Relaxed structures from a DFT study of a free-standing 0.61 nm diameter [111] nanowire of Al3Sc (Pm-3m); 12 atoms per repeat

They can include metastable forms, forms that only their symmetry keeps from distorting, and reference structures, such as a clean host or a free molecule. Many lattices were held, and may come from another functional.

A wire (9 Al and 3 Sc atoms), relaxed in PBEsol:
12
Lattice="7.0782 0 0 0 16.1 0 0 -8.05 13.943" pbc="T F F"
Sc 4.718 4.026 4.963
Al 7.056 2.6 5.211
Al 2.382 5.45 5.211
Al 2.359 2.999 6.379
Al 0 5.051 6.379
Al 4.741 1.788 6.617
Al 4.696 6.262 6.617
Sc 0 2.285 7.976
Sc 2.36 5.765 7.975
Al 4.719 4.025 8.156
Al 2.337 3.213 9.086
Al 0.022 4.837 9.086

A wire (9 Al and 3 Sc atoms), relaxed in r2SCAN:
12
Lattice="7.0782 0 0 0 16.1 0 0 -8.05 13.943" pbc="T F F"
Sc 4.72 4.026 4.913
Al 7.053 2.589 5.22
Al 2.387 5.462 5.22
Al 2.361 3.007 6.384
Al 0 5.043 6.384
Al 4.747 1.789 6.602
Al 4.692 6.26 6.604
Sc 0 2.242 8.001
Sc 2.358 5.808 8.001
Al 4.718 4.024 8.147
Al 2.331 3.227 9.092
Al 0.025 4.824 9.091

A wire (9 Al and 3 Sc atoms, spin-polarized), relaxed in r2SCAN:
12
Lattice="7.0782 0 0 0 16.1 0 0 -8.05 13.943" pbc="T F F"
Sc 4.72 4.025 4.946
Al 7.069 2.519 5.221
Al 2.372 5.532 5.222
Al 2.361 3.011 6.387
Al 0 5.039 6.386
Al 4.732 1.755 6.539
Al 4.706 6.293 6.542
Sc 0 2.271 7.985
Sc 2.359 5.78 7.984
Al 4.717 4.024 8.142
Al 2.346 3.264 9.153
Al 0.009 4.788 9.151
